Relaxed structures: Ba2ZnBi2

In Ba2ZnBi2, a fraction x of the Bi atoms was replaced by Sb. Every composition used one cell of 10 atoms with 4 of these sites, and the atoms and the lattice relaxed.

Ba4Zn2Bi3Sb (Cm), relaxed in HSE06 (VASP):
{"group": "Cm", "cell": {"a": 18.199, "b": 4.868, "c": 8.592, "beta": 90.16}, "sites": [["Ba", "2a", 0.0299, 0, 0.991], ["Ba", "2a", 0.2123, 0, 0.6679], ["Ba", "2a", 0.2896, 0.5, 0.1606], ["Ba", "2a", 0.4683, 0.5, 0.4923], ["Bi", "2a", 0.065, 0.5, 0.6987], ["Bi", "2a", 0.1623, 0, 0.2771], ["Bi", "2a", 0.4341, 0, 0.1986], ["Sb", "2a", 0.34, 0.5, 0.778], ["Zn", "2a", 0.0858, 0.5, 0.3449], ["Zn", "2a", 0.4125, 0, 0.8438]]}

Ba4Zn2Bi3Sb (Cm), relaxed in PBEsol (VASP):
{"group": "Cm", "cell": {"a": 17.897, "b": 4.819, "c": 8.446, "beta": 90.18}, "sites": [["Ba", "2a", 0.0298, 0, 0.9893], ["Ba", "2a", 0.2143, 0, 0.671], ["Ba", "2a", 0.2877, 0.5, 0.163], ["Ba", "2a", 0.4685, 0.5, 0.4904], ["Bi", "2a", 0.0662, 0.5, 0.6976], ["Bi", "2a", 0.1619, 0, 0.2786], ["Bi", "2a", 0.4329, 0, 0.1973], ["Sb", "2a", 0.3406, 0.5, 0.7789], ["Zn", "2a", 0.0843, 0.5, 0.3441], ["Zn", "2a", 0.4138, 0, 0.8427]]}

Ba4Zn2Bi3Sb (Cm), relaxed in r2SCAN (VASP):
{"group": "Cm", "cell": {"a": 18.219, "b": 4.874, "c": 8.58, "beta": 90.16}, "sites": [["Ba", "2a", 0.0295, 0, 0.9901], ["Ba", "2a", 0.2126, 0, 0.6686], ["Ba", "2a", 0.2891, 0.5, 0.1619], ["Ba", "2a", 0.4688, 0.5, 0.4911], ["Bi", "2a", 0.0653, 0.5, 0.6985], ["Bi", "2a", 0.162, 0, 0.2768], ["Bi", "2a", 0.4339, 0, 0.1982], ["Sb", "2a", 0.3404, 0.5, 0.7777], ["Zn", "2a", 0.0859, 0.5, 0.3459], ["Zn", "2a", 0.4125, 0, 0.8441]]}

Ba2ZnBiSb (Cmc21), relaxed in r2SCAN (VASP):
{"group": "Cmc2_1", "cell": {"a": 4.836, "b": 18.09, "c": 8.605}, "sites": [["Ba", "4a", 0, 0.0313, 0.9913], ["Ba", "4a", 0, 0.2135, 0.6618], ["Bi", "4a", 0, 0.4337, 0.1988], ["Sb", "4a", 0, 0.1595, 0.2797], ["Zn", "4a", 0, 0.4132, 0.8448]]}

Ba4Zn2BiSb3 (Cm), relaxed in HSE06 (VASP):
{"group": "Cm", "cell": {"a": 18.041, "b": 4.808, "c": 8.552, "beta": 90.25}, "sites": [["Ba", "2a", 0.0315, 0, 0.9924], ["Ba", "2a", 0.2116, 0, 0.6644], ["Ba", "2a", 0.2897, 0.5, 0.1638], ["Ba", "2a", 0.4671, 0.5, 0.4895], ["Bi", "2a", 0.0648, 0.5, 0.6977], ["Sb", "2a", 0.1608, 0, 0.2791], ["Sb", "2a", 0.3396, 0.5, 0.7803], ["Sb", "2a", 0.4366, 0, 0.1961], ["Zn", "2a", 0.0863, 0.5, 0.3394], ["Zn", "2a", 0.412, 0, 0.8503]]}

Ba4Zn2BiSb3 (Cm), relaxed in PBEsol (VASP):
{"group": "Cm", "cell": {"a": 17.734, "b": 4.76, "c": 8.407, "beta": 90.19}, "sites": [["Ba", "2a", 0.0317, 0, 0.9905], ["Ba", "2a", 0.2134, 0, 0.6669], ["Ba", "2a", 0.2881, 0.5, 0.1666], ["Ba", "2a", 0.4669, 0.5, 0.4875], ["Bi", "2a", 0.0657, 0.5, 0.6958], ["Sb", "2a", 0.1605, 0, 0.2802], ["Sb", "2a", 0.3399, 0.5, 0.7815], ["Sb", "2a", 0.4357, 0, 0.1946], ["Zn", "2a", 0.0849, 0.5, 0.339], ["Zn", "2a", 0.4132, 0, 0.8503]]}

Ba4Zn2BiSb3 (Cm), relaxed in r2SCAN (VASP):
{"group": "Cm", "cell": {"a": 18.06, "b": 4.815, "c": 8.552, "beta": 90.25}, "sites": [["Ba", "2a", 0.0313, 0, 0.9911], ["Ba", "2a", 0.2121, 0, 0.6653], ["Ba", "2a", 0.2893, 0.5, 0.1653], ["Ba", "2a", 0.4675, 0.5, 0.4888], ["Bi", "2a", 0.0651, 0.5, 0.6972], ["Sb", "2a", 0.1603, 0, 0.2792], ["Sb", "2a", 0.3401, 0.5, 0.7806], ["Sb", "2a", 0.4364, 0, 0.1957], ["Zn", "2a", 0.0857, 0.5, 0.3395], ["Zn", "2a", 0.4122, 0, 0.8505]]}

Ba2ZnSb2 (Cmc21), relaxed in HSE06 (VASP):
{"group": "Cmc2_1", "cell": {"a": 4.787, "b": 18.017, "c": 8.491}, "sites": [["Ba", "4a", 0, 0.0327, 0.5104], ["Ba", "4a", 0, 0.2091, 0.8329], ["Sb", "4a", 0, 0.1611, 0.2206], ["Sb", "4a", 0, 0.4376, 0.3053], ["Zn", "4a", 0, 0.413, 0.6542]]}

Ba2ZnSb2 (Cmc21), relaxed in PBEsol (VASP):
{"group": "Cmc2_1", "cell": {"a": 4.738, "b": 17.708, "c": 8.348}, "sites": [["Ba", "4a", 0, 0.0331, 0.9876], ["Ba", "4a", 0, 0.2106, 0.6702], ["Sb", "4a", 0, 0.1608, 0.2808], ["Sb", "4a", 0, 0.437, 0.1928], ["Zn", "4a", 0, 0.4145, 0.8451]]}

Ba2ZnSb2 (Cmc21), relaxed in r2SCAN (VASP):
{"group": "Cmc2_1", "cell": {"a": 4.796, "b": 18.033, "c": 8.492}, "sites": [["Ba", "4a", 0, 0.0325, 0.5112], ["Ba", "4a", 0, 0.2096, 0.8313], ["Sb", "4a", 0, 0.1605, 0.22], ["Sb", "4a", 0, 0.4374, 0.3058], ["Zn", "4a", 0, 0.4138, 0.6553]]}
